Relaxed point defects in Cd4ZnSe5 (R3m)

Each is one defect in a periodic cell, named by the atoms that it adds and removes. Nearby atoms may have rearranged, and its site needn't be the most stable one. Unless it was free, the lattice is the bulk crystal's, which may come from another functional.

One Cd vacancy (Cd27Se35Zn7, net moment 0.5 μB), relaxed in r2SCAN+rVV10:
69
Lattice="8.4792 7.3432 0 -19.0782 -3.6716 0 8.4792 4.8955 17.4467" pbc="T T T"
Se -12.716 -0.001 2.616
Se -8.481 -0.008 2.598
Se -4.241 -0.001 2.614
Se -6.358 3.674 2.619
Se -2.111 3.677 2.596
Se 2.118 3.678 2.601
Se 8.478 7.345 2.615
Cd -14.841 -1.217 3.576
Cd -10.594 -1.228 3.587
Cd -8.482 2.441 3.569
Cd -4.23 2.449 3.569
Cd 0.002 2.455 3.576
Cd 2.113 6.12 3.582
Cd 6.358 6.119 3.583
Se -14.835 -1.231 6.232
Se -8.48 2.446 6.224
Se -4.237 2.448 6.224
Se 0 2.447 6.226
Se -2.118 6.126 6.238
Se 2.116 6.118 6.233
Se 6.348 6.116 6.236
Zn -10.604 1.238 6.937
Zn -6.359 1.226 6.932
Zn -2.119 1.223 6.935
Zn -4.227 4.889 6.94
Zn -0.003 4.892 6.938
Zn 4.227 4.883 6.939
Zn 10.598 8.567 6.934
Se -6.359 1.225 9.375
Se -10.604 1.251 9.384
Se -4.215 4.881 9.388
Se -0.008 4.879 9.376
Se 4.21 4.877 9.389
Se 6.377 8.573 9.375
Se 10.583 8.576 9.374
Cd -12.722 -0.001 10.317
Cd -6.372 3.687 10.32
Cd -0.009 7.33 10.316
Cd 4.257 7.345 10.316
Cd -2.113 3.66 10.44
Cd 2.099 3.667 10.431
Cd 8.481 7.351 10.435
Se -12.723 -0.003 12.957
Se -1.863 3.511 13.024
Se 1.852 3.539 13.021
Se -6.313 3.68 12.955
Se 4.23 7.295 12.953
Se -0.035 7.378 12.952
Se 8.497 7.644 13.018
Cd -8.559 2.54 13.827
Cd -4.119 2.462 13.828
Cd -2.129 5.976 13.82
Cd 2.074 6.012 13.829
Cd 6.494 6.183 13.817
Cd 12.595 9.862 13.827
Se 8.488 9.795 16.196
Se -4.209 2.427 16.485
Se -8.466 2.481 16.486
Se -2.104 6.111 16.48
Se 2.091 6.113 16.486
Se 6.368 6.14 16.478
Se 12.705 9.787 16.484
Cd -10.587 1.229 17.408
Cd -0.01 4.751 17.388
Cd -4.237 4.887 17.41
Cd 4.237 4.905 17.408
Cd 2.125 8.568 17.418
Cd 6.497 8.632 17.386
Cd 10.48 8.647 17.391
